Relaxed crystal structures

B2AsN (I-42d), relaxed in r2SCAN:
{"group": "I-42d", "cell": {"a": 4.242, "c": 8.307}, "sites": [["As", "4a", 0, 0, 0], ["N", "4b", 0, 0, 0.5], ["B", "8d", 0.3251, 0.25, 0.125]]}

B2AsP (P-4m2), relaxed in r2SCAN:
{"group": "P-4m2", "cell": {"a": 3.294, "c": 9.327}, "sites": [["B", "1a", 0, 0, 0], ["B", "1d", 0, 0, 0.5], ["B", "2f", 0.5, 0.5, 0.2611], ["As", "2g", 0, 0.5, 0.1296], ["P", "2g", 0, 0.5, 0.6204]]}
